Relaxed point defects in NaGaMg6S8 (Fm-3m)

Each is one defect in a periodic cell, named by the atoms that it adds and removes. Nearby atoms may have rearranged, and its site needn't be the most stable one. Unless it was free, the lattice is the bulk crystal's, which may come from another functional.

One Mg vacancy (Ga4Mg23Na4S32, charge -2), relaxed in r2SCAN:
63
Lattice="0 10.4411 0 -10.4411 0 0 0 0 10.4411" pbc="T T T"
Ga -5.217 0.014 0.011
Na -5.218 5.194 0.021
Ga 0 5.188 0.036
Mg -7.839 7.833 0.01
Mg -2.594 7.832 0.008
Na -10.431 0.085 0.072
Mg -7.882 2.615 0.054
Mg -2.554 2.617 0.053
S -10.438 5.332 2.435
S -5.215 10.41 2.462
Mg -7.877 0.059 2.606
Mg -2.548 0.061 2.609
S -7.706 2.617 2.607
Mg -5.22 2.609 2.602
S -2.734 2.613 2.61
Mg -7.885 5.165 2.599
Mg -2.554 5.169 2.6
S -7.807 7.833 2.612
Mg -5.22 7.831 2.605
S -2.636 7.838 2.607
Mg -0.001 7.831 2.603
S -5.217 5.249 2.755
S -10.433 10.33 2.782
Na -10.435 5.146 5.137
Ga -10.438 0.041 5.184
Na -5.212 0.023 5.196
Mg -7.878 2.605 5.162
Mg -2.547 2.605 5.161
S -5.215 2.759 5.242
S -7.697 5.225 5.218
Ga -5.218 5.21 5.207
S -2.739 5.226 5.22
S -5.214 7.702 5.226
Mg -7.836 7.829 5.21
Mg -2.593 7.831 5.207
S -10.434 7.944 5.25
S -7.942 10.427 5.225
S -2.493 10.426 5.227
S -10.432 2.443 5.324
S -5.214 5.233 7.697
S -10.433 10.405 7.719
Mg -7.836 0.012 7.825
Mg -2.591 0.014 7.824
S -7.809 2.612 7.833
Mg -5.222 2.612 7.824
S -2.638 2.615 7.826
Mg -0.002 2.611 7.824
Mg -7.836 5.212 7.823
Mg -2.594 5.214 7.825
S -7.819 7.833 7.83
Mg -5.223 7.831 7.824
S -2.63 7.833 7.829
Mg -0.002 7.833 7.824
S -10.434 5.258 7.938
S -5.212 10.43 7.961
S -10.438 2.787 10.323
S -5.214 2.465 10.402
S -7.945 5.236 10.419
S -2.494 5.234 10.421
S -10.436 7.724 10.397
S -5.216 7.963 10.422
S -7.696 10.436 10.428
S -2.738 10.438 10.427

One interstitial Na atom (Ga4Mg24Na5S32, charge +1), loosely relaxed in r2SCAN:
65
Lattice="0 10.4411 0 -10.4411 0 0 0 0 10.4411" pbc="T T T"
S -7.658 0.01 0.016
S -7.962 5.239 0.002
S -2.483 5.253 0
S -0.014 7.658 0.013
Mg -7.806 7.803 0.002
S -5.242 7.958 0.006
Na -1.137 1.127 1.136
S -0.003 5.253 2.481
S -5.262 10.435 2.48
S -7.833 2.621 2.621
Mg -5.234 2.615 2.616
S -2.605 2.601 2.606
Mg -7.796 5.243 2.613
Mg -2.618 5.23 2.615
Mg -10.434 7.814 2.641
S -7.827 7.823 2.612
Mg -5.248 7.791 2.614
S -2.624 7.83 2.621
Mg -7.818 10.431 2.642
S -5.204 5.204 2.74
Mg -10.29 2.831 2.833
Mg -2.842 10.287 2.84
S -10.361 10.362 2.842
S -7.96 0.003 5.24
Mg -7.797 2.612 5.245
Mg -2.618 2.614 5.232
S -5.206 2.735 5.206
Na -10.432 5.249 5.25
S -7.69 5.219 5.222
Ga -5.224 5.217 5.22
S -2.741 5.203 5.201
S -5.221 7.685 5.22
Mg -7.829 7.825 5.227
Mg -2.614 7.792 5.246
S -0.006 7.958 5.24
Ga -10.412 10.41 5.249
Na -5.249 10.427 5.248
S -0.002 2.482 5.257
S -2.482 10.436 5.26
S -0.018 0.011 7.655
S -5.222 5.219 7.687
Mg -7.806 0.002 7.805
Mg -10.433 2.64 7.815
S -7.827 2.609 7.825
Mg -5.248 2.612 7.796
S -2.622 2.621 7.829
Mg -7.828 5.226 7.827
Mg -2.614 5.244 7.794
S -7.839 7.837 7.836
Mg -5.229 7.827 7.829
S -2.614 7.822 7.825
Mg -0.005 7.803 7.805
Mg -2.645 10.429 7.816
S -5.241 0.004 7.957
S -0.003 5.239 7.96
Na -10.189 10.192 10.188
Mg -2.835 2.831 10.288
S -5.258 2.482 10.44
Mg -7.817 2.64 10.431
S -10.365 2.836 10.362
Ga -10.414 5.248 10.412
Na -5.251 5.248 10.43
Mg -2.642 7.813 10.432
Ga -5.25 10.411 10.409
S -2.842 10.361 10.359

One interstitial Mg atom (Ga4Mg25Na4S32, charge +2), loosely relaxed in r2SCAN:
65
Lattice="0 10.4411 0 -10.4411 0 0 0 0 10.4411" pbc="T T T"
S -7.662 0.002 0.005
S -5.267 2.468 0.003
S -7.982 5.199 0
S -2.47 5.262 0.004
S -0.006 7.658 0.004
Mg -7.8 7.797 0.001
S -5.201 7.98 0.004
Mg -1.251 1.245 1.248
S -5.269 0.001 2.471
S -0.007 5.263 2.469
S -7.797 2.617 2.617
Mg -5.235 2.618 2.618
S -2.594 2.59 2.598
Mg -2.622 5.233 2.619
Mg -7.788 5.256 2.607
Mg -10.428 7.82 2.612
S -7.833 7.828 2.603
Mg -5.261 7.783 2.61
S -2.618 7.796 2.616
Mg -7.825 10.425 2.612
S -5.206 5.201 2.738
S -10.427 10.427 2.717
Mg -10.198 2.893 2.896
Mg -2.902 10.193 2.899
S -7.984 0.002 5.198
Mg -2.623 2.618 5.237
S -5.207 2.732 5.201
S -7.693 5.209 5.21
Ga -5.224 5.219 5.223
S -2.738 5.202 5.202
S -5.214 7.689 5.212
Mg -7.823 7.819 5.219
S -0.006 7.98 5.199
S -2.472 0.001 5.264
S -0.007 2.468 5.265
Mg -7.789 2.608 5.259
Na -10.435 5.251 5.252
Mg -2.612 7.783 5.259
Ga -10.423 10.419 5.277
Na -5.254 10.425 5.253
S -0.006 0.001 7.66
S -5.213 5.21 7.692
Mg -7.798 0.001 7.798
Mg -10.429 2.61 7.82
S -7.834 2.599 7.833
Mg -5.261 2.608 7.784
S -2.619 2.618 7.799
Mg -7.822 5.219 7.819
Mg -2.61 5.257 7.784
S -7.838 7.84 7.837
Mg -5.22 7.82 7.822
S -2.604 7.828 7.833
Mg -0.002 7.797 7.798
Mg -2.613 10.426 7.82
S -5.199 0.003 7.984
S -0.003 5.199 7.983
Mg -2.897 2.893 10.197
Na -10.187 10.186 10.185
Mg -7.822 2.611 10.428
S -10.426 2.714 10.423
Ga -10.421 5.275 10.421
Na -5.253 5.251 10.432
Mg -2.614 7.819 10.428
Ga -5.279 10.419 10.423
S -2.718 10.425 10.421

One interstitial Ga atom (Ga5Mg24Na4S32, charge +3), relaxed in r2SCAN:
65
Lattice="0 10.4411 0 -10.4411 0 0 0 0 10.4411" pbc="T T T"
S -7.688 0 0.006
S -2.635 0.018 0.017
S -5.263 2.459 0.012
S -0.013 2.638 0.011
S -8.009 5.174 0.004
S -2.461 5.256 0.011
S -0.004 7.684 0.003
S -5.174 8.009 0.008
Ga -1.271 1.277 1.269
S -5.263 0.007 2.462
S -0.013 5.257 2.459
S -0.021 0.019 2.634
S -7.805 2.61 2.608
Mg -5.28 2.613 2.617
S -2.579 2.574 2.58
Mg -7.783 5.258 2.612
Mg -2.618 5.274 2.615
Mg -10.439 7.8 2.602
S -7.846 7.843 2.591
Mg -5.26 7.778 2.614
S -2.611 7.8 2.61
Mg -7.806 10.436 2.604
S -5.193 5.189 2.734
Mg -10.185 2.891 2.898
Mg -2.895 10.182 2.893
S -8.015 0.005 5.173
S -5.194 2.728 5.191
S -7.691 5.206 5.21
Ga -5.223 5.22 5.222
S -2.735 5.189 5.19
S -5.211 7.69 5.209
Mg -7.82 7.816 5.216
S -0.01 8.008 5.173
S -2.465 0.006 5.261
S -0.014 2.459 5.262
Mg -7.784 2.61 5.258
Mg -2.619 2.612 5.279
Na -10.427 5.255 5.255
Mg -2.616 7.778 5.259
Na -5.261 10.42 5.258
Ga -10.438 10.431 5.356
S -0.007 -0.001 7.687
S -5.211 5.206 7.689
Mg -10.438 2.602 7.8
S -7.846 2.586 7.844
Mg -5.26 2.609 7.781
S -2.61 2.611 7.804
Mg -7.818 5.216 7.816
Mg -2.613 5.258 7.78
Mg -10.435 7.796 7.798
S -7.836 7.837 7.835
Mg -5.217 7.816 7.818
S -2.593 7.844 7.845
Mg -7.798 10.432 7.797
Mg -2.605 10.437 7.803
S -5.173 0.005 8.013
S -0.005 5.174 8.008
Mg -2.898 2.891 10.183
Na -10.195 10.192 10.194
Mg -7.802 2.602 10.436
Na -5.257 5.256 10.425
Ga -10.433 5.353 10.431
Mg -7.799 7.796 10.433
Mg -2.603 7.799 10.439
Ga -5.358 10.431 10.435

One interstitial Ga atom (Ga5Mg24Na4S32, charge +1), relaxed in r2SCAN:
65
Lattice="0 10.4411 0 -10.4411 0 0 0 0 10.4411" pbc="T T T"
S -2.487 5.204 0.013
S -5.236 7.954 0.013
S -0.056 5.191 2.441
S -5.251 10.385 2.442
Mg -5.237 2.455 2.458
S -5.308 5.133 2.481
Mg -7.986 5.203 2.457
S -7.862 2.579 2.579
S -2.657 2.604 2.606
Mg -0.035 2.57 2.571
Mg -2.634 5.198 2.592
S -7.837 7.784 2.605
Mg -5.242 7.807 2.591
S -2.648 7.793 2.615
Mg -0.02 7.811 2.588
Mg -7.871 10.405 2.571
Mg -2.63 10.42 2.587
S -0.032 10.41 2.72
Ga -5.874 4.567 4.567
S -5.302 2.481 5.137
S -7.96 5.14 5.138
S -2.485 0.013 5.207
S -0.057 2.44 5.192
Mg -7.986 2.454 5.205
Mg -2.635 2.591 5.2
Na -0.02 5.196 5.196
Mg -7.85 7.806 5.2
Mg -2.498 7.943 5.195
S -10.429 7.955 5.208
S -8 10.384 5.192
Na -5.245 10.421 5.197
Ga -0.022 10.417 5.196
S -2.524 5.258 5.262
S -5.183 7.917 5.262
Ga -4.609 5.831 5.834
S -0.012 10.429 7.673
S -7.835 2.605 7.784
Mg -5.24 2.591 7.808
S -2.647 2.612 7.795
Mg -0.021 2.587 7.813
Mg -7.85 5.2 7.808
S -7.828 7.794 7.795
S -2.623 7.818 7.82
Mg -0.008 7.828 7.829
Mg -7.855 10.419 7.813
Mg -2.613 10.433 7.829
Mg -2.499 5.194 7.942
S -5.176 5.265 7.919
Mg -5.247 7.942 7.942
S -5.235 0.012 7.955
S -10.428 5.206 7.955
S -5.248 2.44 10.386
Mg -7.871 2.57 10.408
Mg -2.628 2.585 10.421
S -0.031 2.716 10.41
S -8.001 5.193 10.386
Na -5.245 5.196 10.421
Ga -0.024 5.195 10.418
S -0.012 7.676 10.431
Mg -7.855 7.813 10.421
Mg -2.613 7.828 10.433
S -7.725 10.41 10.41
Ga -5.245 10.417 10.419
S -2.765 10.429 10.43
Na -0.025 10.416 10.417

One interstitial Ga atom (Ga5Mg24Na4S32, charge +2, atomic moments summing to 0.7 μB), relaxed in r2SCAN:
65
Lattice="0 10.4411 0 -10.4411 0 0 0 0 10.4411" pbc="T T T"
S -2.495 5.199 0.01
S -5.241 7.946 0.01
Mg -5.209 2.436 2.438
Mg -8.004 5.232 2.438
S -5.26 5.18 2.526
S -0.054 5.194 2.452
S -5.247 10.387 2.452
S -7.823 2.618 2.617
S -2.654 2.604 2.607
Mg -0.026 2.576 2.578
Mg -2.603 5.201 2.559
S -7.837 7.787 2.607
Mg -5.24 7.838 2.56
S -2.643 7.798 2.608
Mg -0.019 7.821 2.576
Mg -7.864 10.415 2.578
Mg -2.619 10.422 2.576
S -0.019 10.421 2.731
Ga -5.921 4.52 4.516
S -2.496 0.01 5.202
Mg -8.005 2.436 5.235
S -5.267 2.528 5.183
S -0.054 2.451 5.196
Mg -2.604 2.561 5.201
S -7.913 5.174 5.183
S -2.575 5.223 5.216
Na -0.025 5.196 5.197
Mg -7.88 7.837 5.201
S -10.43 7.946 5.202
S -5.217 7.866 5.217
Mg -2.479 7.961 5.164
S -7.991 10.387 5.196
Na -5.245 10.416 5.196
Ga -0.023 10.419 5.198
Ga -4.565 5.876 5.882
S -0.025 10.415 7.667
S -7.839 2.602 7.792
Mg -5.242 2.559 7.84
S -2.645 2.611 7.795
Mg -0.022 2.574 7.822
Mg -7.881 5.198 7.84
S -7.83 7.795 7.795
S -2.661 7.78 7.783
Mg -0.016 7.821 7.822
Mg -7.866 10.419 7.822
Mg -2.619 10.425 7.821
S -5.239 0.01 7.945
S -10.431 5.201 7.945
S -5.224 5.216 7.87
Mg -2.48 5.166 7.961
Mg -5.275 7.961 7.961
S -5.244 2.451 10.39
Mg -7.866 2.574 10.418
Mg -2.62 2.575 10.422
S -0.023 2.73 10.422
S -7.99 5.196 10.39
Na -5.245 5.196 10.416
Ga -0.023 5.198 10.419
S -0.022 7.667 10.417
Mg -7.865 7.82 10.422
Mg -2.618 7.822 10.424
S -7.712 10.418 10.422
Ga -5.243 10.419 10.419
S -2.774 10.418 10.417
Na -0.023 10.418 10.419

S in place of one Na atom (Ga4Mg24Na3S33, charge +1), loosely relaxed in r2SCAN:
64
Lattice="0 10.4411 0 -10.4411 0 0 0 0 10.4411" pbc="T T T"
Ga -10.44 5.557 0
S -0.018 2.372 0.053
S -10.439 0.314 0.311
S -10.42 0.056 2.372
S -10.439 5.215 2.44
S -5.216 10.432 2.543
S -7.849 2.607 2.6
Mg -5.219 2.595 2.593
S -2.588 2.602 2.607
Mg -7.808 5.215 2.611
Mg -2.624 5.216 2.609
Mg -10.436 7.805 2.596
S -7.845 7.823 2.589
Mg -5.215 7.829 2.586
S -2.585 7.833 2.584
Mg -7.75 10.436 2.583
Mg -2.68 10.438 2.58
Mg -10.439 2.691 2.691
S -5.214 5.211 2.734
S -10.437 2.444 5.213
Mg -7.812 2.61 5.215
Mg -2.628 2.612 5.215
S -5.221 2.736 5.209
Na -10.436 5.246 5.243
S -7.711 5.207 5.21
Ga -5.217 5.207 5.204
S -2.724 5.211 5.205
S -5.214 7.672 5.203
Mg -7.812 7.81 5.2
Mg -2.617 7.812 5.198
S -10.436 8.02 5.174
S -8.057 10.436 5.181
Na -5.214 10.416 5.199
S -2.375 10.434 5.176
Ga -10.438 0.004 5.549
S -5.22 5.204 7.669
S -7.854 2.585 7.833
Mg -5.223 2.586 7.827
S -2.594 2.592 7.824
Mg -0.002 2.599 7.8
Mg -7.819 5.2 7.81
Mg -2.621 5.203 7.807
Mg -10.44 7.829 7.828
S -7.852 7.814 7.814
Mg -5.22 7.821 7.819
S -2.588 7.815 7.812
Mg -2.649 10.426 7.85
S -0.001 10.428 7.822
Mg -7.79 10.423 7.853
S -5.222 10.423 7.86
S -10.44 5.175 8.018
S -5.22 2.547 10.43
Mg -7.755 2.583 10.437
Mg -2.688 2.584 10.436
S -8.062 5.179 10.434
Na -5.221 5.201 10.413
S -2.379 5.181 10.434
S -10.432 7.827 10.426
Mg -7.786 7.852 10.423
S -5.212 7.861 10.421
Mg -2.643 7.855 10.421
S -7.494 10.426 10.432
Ga -5.219 10.406 10.405
S -2.944 10.433 10.424

S in place of one Na atom (Ga4Mg24Na3S33, charge +3), loosely relaxed in r2SCAN:
64
Lattice="0 10.4411 0 -10.4411 0 0 0 0 10.4411" pbc="T T T"
S -2.341 0.043 0.04
S -0.045 2.355 0.044
S -0.279 0.297 0.274
S -0.042 0.044 2.339
S -10.438 5.196 2.403
S -5.2 10.438 2.408
S -7.85 2.578 2.574
Mg -5.217 2.626 2.627
S -2.586 2.588 2.583
Mg -7.801 5.208 2.615
Mg -2.625 5.22 2.625
Mg -10.424 7.761 2.599
S -7.834 7.835 2.57
Mg -5.205 7.802 2.615
S -2.573 7.854 2.569
Mg -7.764 10.426 2.6
Mg -10.437 2.704 2.708
S -5.211 5.212 2.72
Mg -2.708 10.438 2.71
S -10.439 2.41 5.201
Mg -7.802 2.613 5.207
Mg -2.628 2.626 5.215
S -5.213 2.721 5.212
Na -10.42 5.241 5.232
S -7.691 5.205 5.209
Ga -5.212 5.21 5.208
S -2.722 5.213 5.21
S -5.206 7.69 5.207
Mg -7.803 7.804 5.194
Mg -2.614 7.802 5.202
S -10.436 8.037 5.166
S -8.038 10.436 5.168
Na -5.241 10.421 5.237
S -2.413 10.438 5.201
Ga -10.435 10.432 5.534
S -5.209 5.207 7.687
Mg -10.427 2.598 7.757
S -7.84 2.565 7.836
Mg -5.21 2.614 7.801
S -2.577 2.578 7.848
Mg -7.804 5.195 7.804
Mg -2.614 5.209 7.801
Mg -10.419 7.818 7.819
S -7.821 7.822 7.816
Mg -5.198 7.805 7.805
S -2.574 7.837 7.831
S -10.435 10.425 7.804
Mg -7.821 10.415 7.823
Mg -2.6 10.427 7.761
S -10.433 5.159 8.03
S -5.164 10.437 8.035
S -5.199 2.408 10.438
Mg -7.758 2.599 10.425
Mg -2.708 2.705 10.435
S -8.032 5.161 10.434
Na -5.235 5.238 10.417
S -2.407 5.195 10.438
Ga -10.428 5.551 10.425
S -10.425 7.82 10.425
Mg -7.819 7.821 10.415
Mg -2.598 7.758 10.422
S -5.161 8.034 10.438
S -7.811 10.428 10.435
Ga -5.544 10.429 10.43

S in place of one Na atom (Ga4Mg24Na3S33, charge -1), loosely relaxed in r2SCAN:
64
Lattice="0 10.4411 0 -10.4411 0 0 0 0 10.4411" pbc="T T T"
S -2.934 0.374 0.008
S -5.274 2.535 -0.001
Mg -7.858 2.577 0.003
Mg -2.594 2.759 0.001
S -7.885 5.153 -0.001
Na -5.196 5.234 -0.001
S -2.459 5.232 0.004
S -10.124 7.518 0.004
Mg -2.78 7.646 0.009
Mg -7.718 7.826 0.001
S -5.21 7.982 0.004
S -5.244 0.007 2.482
S -10.427 5.2 2.483
Mg -2.572 0.001 2.58
S -7.828 2.608 2.622
Mg -5.221 2.609 2.615
S -2.614 2.644 2.638
Mg 0 2.589 2.613
Mg -7.827 5.215 2.614
S -7.798 7.823 2.633
S -2.63 7.81 2.647
Mg 0.001 7.867 2.57
Mg -7.853 10.437 2.616
S -5.212 5.225 2.742
Mg -2.589 5.22 2.656
Mg -5.221 7.845 2.655
S -10.434 0.007 2.859
Ga -10.416 0.02 5.219
S -7.898 -0.001 5.219
Na -5.195 0.026 5.214
S -2.503 0.009 5.222
S -10.437 2.539 5.218
Mg -7.843 2.595 5.224
Mg -2.598 2.607 5.222
S -5.224 2.766 5.221
Na -10.412 5.244 5.214
S -7.671 5.214 5.222
Ga -5.207 5.231 5.219
S -2.734 5.224 5.223
S -5.217 7.703 5.223
Mg -7.835 7.838 5.222
Mg -2.594 7.844 5.219
S -10.43 7.936 5.221
S -10.432 0.007 7.571
S -5.211 5.225 7.696
Mg -10.439 2.588 7.821
S -7.828 2.609 7.826
Mg -5.219 2.612 7.827
S -2.611 2.647 7.807
Mg -7.825 5.218 7.827
Mg -2.587 5.223 7.792
S -7.794 7.826 7.811
Mg -5.217 7.847 7.793
S -2.631 7.808 7.791
Mg -7.853 10.439 7.819
Mg 0 7.872 7.875
Mg -2.565 10.439 7.869
S -5.238 0.009 7.956
S -10.425 5.204 7.953
Ga -5.355 0.061 10.439
S -0.003 2.737 10.439
Ga -10.353 5.112 10.439
S -1.209 9.364 10.436
S -7.72 10.431 10.439

S in place of one Na atom (Ga4Mg24Na3S33, charge -3), loosely relaxed in r2SCAN:
64
Lattice="0 10.4411 0 -10.4411 0 0 0 0 10.4411" pbc="T T T"
Mg -7.854 2.591 0.003
S -5.31 2.599 0.003
Mg -2.654 2.597 0.002
S -0.012 2.754 0.002
S -7.847 5.138 0.003
S -2.529 5.133 0
Mg -7.843 7.782 0.001
S -5.315 7.909 0
S -0.412 10.088 0.009
S -7.712 10.426 0.003
Mg -2.579 0.013 2.53
S -5.291 0 2.568
S -7.84 2.602 2.633
Mg -5.235 2.587 2.584
S -2.624 2.6 2.625
Mg -0.009 2.574 2.618
Mg -7.85 5.204 2.587
Mg -2.588 5.23 2.557
S -0.002 5.16 2.564
Mg -10.426 7.844 2.551
S -7.837 7.811 2.627
Mg -5.208 7.858 2.558
S -2.584 7.855 2.554
Mg -7.866 10.429 2.623
S -5.213 5.228 2.758
S -0.006 10.431 2.923
Ga -10.436 0.001 5.222
Na -5.212 0.01 5.22
Mg -7.852 2.587 5.225
Mg -2.602 2.588 5.222
S -0.009 2.556 5.227
S -5.222 2.767 5.221
Na -10.426 5.211 5.217
S -7.668 5.217 5.222
Ga -5.202 5.232 5.22
S -2.744 5.241 5.216
S -5.2 7.691 5.216
Mg -7.847 7.84 5.221
Mg -2.574 7.872 5.218
S -0.003 7.868 5.219
S -7.875 10.431 5.227
S -2.559 10.439 5.219
S -0.011 10.424 7.52
S -5.214 5.226 7.682
S -7.842 2.601 7.817
S -2.629 2.602 7.819
Mg -0.012 2.571 7.826
S -7.834 7.806 7.815
Mg -7.868 10.426 7.823
Mg -2.585 0.01 7.904
Mg -5.237 2.586 7.86
Mg -7.851 5.201 7.858
Mg -2.589 5.227 7.882
S -0.004 5.155 7.874
Mg -10.428 7.835 7.88
S -2.59 7.85 7.884
Mg -5.212 7.856 7.881
S -5.295 10.438 7.873
S -3.174 0.103 10.437
Ga -10.439 5.051 10.44
Na -5.19 5.252 10.438
S -10.343 7.299 10.436
Mg -2.185 8.268 10.436
Ga -5.415 10.439 10.44

S in place of one Na atom (Ga4Mg24Na3S33, charge +2, atomic moments summing to 0.7 μB), loosely relaxed in r2SCAN:
64
Lattice="0 10.4411 0 -10.4411 0 0 0 0 10.4411" pbc="T T T"
S -0.32 0.319 0.002
S -0.063 2.355 0.009
S -7.82 10.43 0.002
S -10.438 5.181 2.379
S -5.174 10.436 2.384
S -7.833 2.586 2.587
Mg -5.214 2.613 2.627
S -2.591 2.589 2.582
Mg -7.808 5.204 2.621
Mg -2.612 5.215 2.625
Mg -10.419 7.84 2.629
S -7.817 7.817 2.588
Mg -5.201 7.808 2.618
S -2.579 7.838 2.581
Mg -7.839 10.421 2.631
Mg -10.431 2.607 2.703
S -5.205 5.208 2.728
Mg -2.605 10.432 2.701
S -10.433 10.438 2.801
S -10.435 2.489 5.217
Mg -7.812 2.602 5.219
Mg -2.614 2.614 5.217
S -5.21 2.725 5.219
Na -10.41 5.226 5.211
S -7.679 5.204 5.22
Ga -5.207 5.207 5.214
S -2.725 5.21 5.215
S -5.204 7.68 5.215
Mg -7.811 7.811 5.217
Mg -2.602 7.811 5.214
S -10.43 7.942 5.214
Ga -10.424 10.425 5.221
S -7.941 10.43 5.217
Na -5.227 10.41 5.216
S -2.489 10.434 5.217
S -10.436 10.433 7.63
Mg -10.431 2.602 7.733
S -5.208 5.205 7.699
Mg -2.602 10.431 7.732
Mg -5.214 2.612 7.81
Mg -7.807 5.202 7.816
Mg -2.614 5.214 7.806
Mg -10.42 7.841 7.801
S -7.816 7.819 7.845
Mg -5.203 7.806 7.814
S -2.587 7.834 7.846
Mg -7.842 10.42 7.805
S -7.837 2.58 7.853
S -2.589 2.592 7.852
S -10.436 5.173 8.046
S -5.178 10.437 8.052
S -2.356 0.064 10.427
S -5.211 2.429 10.438
Mg -7.774 2.602 10.44
Mg -2.716 2.716 10.438
S -8.023 5.171 10.437
Na -5.243 5.244 10.432
S -2.428 5.212 10.437
Ga -10.433 5.553 10.433
S -10.43 7.819 10.431
Mg -7.825 7.825 10.437
Mg -2.602 7.775 10.435
S -5.171 8.025 10.438
Ga -5.554 10.435 10.439

S in place of one Mg atom (Ga4Mg23Na4S33, charge +2), loosely relaxed in r2SCAN:
64
Lattice="0 10.4411 0 -10.4411 0 0 0 0 10.4411" pbc="T T T"
S -5.199 2.482 0.028
Mg -7.757 2.602 0.017
S -8.014 5.199 0.007
S -2.452 5.193 0.011
Ga -0.01 5.408 0.043
S -0.005 7.755 -0.001
S -5.22 7.959 0.004
S -7.678 10.438 0
S -0.05 2.608 0.227
S -0.219 2.32 2.318
S -5.199 0.02 2.487
S -0.015 5.216 2.451
Mg -7.757 0.014 2.606
S -0.039 0.228 2.622
S -7.864 2.592 2.594
Mg -5.43 2.597 2.605
S -2.378 2.552 2.557
Mg -7.851 5.201 2.616
Mg -2.589 5.289 2.612
Mg 0 7.641 2.605
Mg -5.232 7.811 2.607
S -7.866 7.868 2.605
S -2.586 7.852 2.6
Mg -2.702 10.345 2.604
S -5.182 5.168 2.731
S -0.004 8.04 5.144
S -8.006 0.003 5.203
S -2.444 0.005 5.197
S -0.008 2.451 5.226
Mg -7.851 2.61 5.204
S -5.18 2.729 5.176
Na -10.418 5.229 5.232
S -7.687 5.203 5.208
Ga -5.21 5.214 5.216
S -2.728 5.199 5.201
S -5.213 7.683 5.2
Mg -7.819 7.825 5.219
Mg -2.617 7.823 5.224
Na -5.227 10.415 5.249
Mg -2.586 2.608 5.293
Ga -0.001 0.041 5.412
Mg -10.437 2.603 7.654
S -5.217 5.193 7.683
Mg -5.229 2.602 7.818
Mg -7.822 5.217 7.827
Mg -2.621 5.222 7.826
Mg -10.439 7.818 7.82
S -7.853 7.824 7.827
Mg -5.226 7.811 7.818
S -2.592 7.822 7.825
Mg -7.813 10.431 7.834
Mg -2.629 10.422 7.832
S -0.005 10.439 7.758
S -7.863 2.602 7.876
S -2.582 2.601 7.856
S -0.005 5.143 8.043
S -5.218 10.44 7.966
Mg -2.702 2.6 10.351
Na -5.246 5.238 10.412
Mg -7.814 7.832 10.436
Mg -2.632 7.829 10.425
Na -10.424 10.359 10.366
Ga -5.218 10.415 10.42
S -2.752 10.438 10.439

S in place of one Mg atom (Ga4Mg23Na4S33, charge -2), loosely relaxed in r2SCAN:
64
Lattice="0 10.4411 0 -10.4411 0 0 0 0 10.4411" pbc="T T T"
S -7.693 0.007 0.014
Mg -7.913 2.64 0.033
Mg -2.57 2.646 0.026
Mg -7.841 7.844 0.026
Na -0.023 0.085 0.073
S -0.763 1.179 2.417
S -0.021 5.256 2.414
S -5.224 10.428 2.473
Mg -2.785 0.018 2.606
S -7.757 2.61 2.608
Mg -5.32 2.706 2.575
S -2.925 2.831 2.556
Mg -7.888 5.181 2.612
Mg -2.602 5.26 2.572
Mg -10.436 7.679 2.615
S -7.789 7.797 2.633
Mg -5.237 7.836 2.611
S -2.599 7.888 2.599
Mg -7.663 0.077 2.662
S -5.265 5.32 2.721
S -10.012 10.096 3.012
Mg -2.523 2.618 5.08
Na -10.421 5.122 5.137
Na -5.143 0.03 5.221
Mg -7.858 2.604 5.191
S -5.221 2.778 5.228
S -7.681 5.231 5.238
Ga -5.208 5.228 5.189
S -2.733 5.255 5.206
S -5.194 7.712 5.229
Mg -7.821 7.832 5.237
Mg -2.561 7.84 5.229
S -2.427 10.429 5.216
S -10.411 7.859 5.303
S -10.405 2.421 5.355
Ga -10.338 10.438 5.357
S -7.824 10.425 5.354
S -5.216 5.254 7.679
S -10.427 10.394 7.747
Mg -2.612 0.037 7.802
S -7.793 2.632 7.83
Mg -5.222 2.64 7.803
S -2.646 2.63 7.787
Mg -10.436 2.658 7.792
Mg -7.838 5.225 7.835
Mg -2.601 5.233 7.803
Mg -10.429 7.822 7.846
Mg -5.218 7.84 7.827
S -2.622 7.858 7.823
Mg -7.802 0.024 7.868
S -5.227 0.002 7.931
S 0 5.303 7.921
S -7.803 7.833 7.854
S -0.007 2.836 10.211
Ga -5.227 0.042 10.365
S -2.817 0.022 10.369
S -5.262 2.493 10.376
Na -5.233 5.243 10.413
Ga -0.013 5.193 10.429
S -7.959 5.258 10.431
S -2.503 5.289 10.385
S 0 7.747 10.432
Mg -2.603 7.869 10.417
S -5.226 7.992 10.435

S in place of one Mg atom (Ga4Mg23Na4S33, charge +1, atomic moments summing to 0.7 μB), loosely relaxed in r2SCAN:
64
Lattice="0 10.4411 0 -10.4411 0 0 0 0 10.4411" pbc="T T T"
Mg -7.74 2.6 0.01
Mg -2.709 2.6 0.01
S -8.006 5.195 0.009
Na -5.233 5.204 0.022
S -2.447 5.2 0.01
Ga -0.008 5.413 0.064
S -0.018 2.58 0.199
S -0.001 2.226 2.23
S -0.013 5.207 2.447
S -5.226 10.39 2.466
Mg -7.74 0.007 2.603
Mg -2.709 0.006 2.604
S -10.431 0.195 2.586
S -7.681 2.605 2.607
Mg -5.221 2.611 2.615
S -2.762 2.601 2.608
Mg -7.847 5.194 2.626
Mg -2.611 5.192 2.625
Mg -0.005 7.63 2.603
Mg -5.224 7.819 2.609
S -7.88 7.862 2.601
S -2.568 7.866 2.599
S -5.229 5.259 2.758
S -8.001 0.004 5.202
Na -5.221 0.022 5.202
S -2.441 0.004 5.201
S 0.001 2.443 5.212
Mg -7.841 2.621 5.198
Mg -2.605 2.621 5.197
S -7.715 5.224 5.231
Ga -5.228 5.226 5.229
S -2.742 5.226 5.229
Na -0.022 5.196 5.208
S -5.225 7.703 5.222
Mg -7.825 7.83 5.214
Mg -2.623 7.831 5.213
S -0.004 8.041 5.151
S -5.226 2.755 5.264
Ga 0 0.059 5.415
Mg -10.439 2.597 7.635
S -5.229 5.217 7.705
Mg -5.22 2.605 7.823
Mg -7.829 5.21 7.836
Mg -2.626 5.21 7.835
S -7.855 7.825 7.829
Mg -5.22 7.817 7.821
S -2.585 7.824 7.828
Mg 0 7.809 7.813
Mg -7.813 10.435 7.829
Mg -2.634 10.436 7.831
S -0.005 10.424 7.758
S -7.875 2.596 7.871
S -2.564 2.597 7.865
S -5.223 10.426 7.95
S -0.008 5.145 8.048
S -5.224 2.466 10.394
Mg -7.816 7.825 10.44
Mg -2.638 7.827 10.439
S -0.005 7.755 10.43
S -5.228 7.949 10.43
S -7.691 10.429 10.433
Ga -5.226 10.417 10.417
S -2.759 10.431 10.435
Na -0.007 10.357 10.359
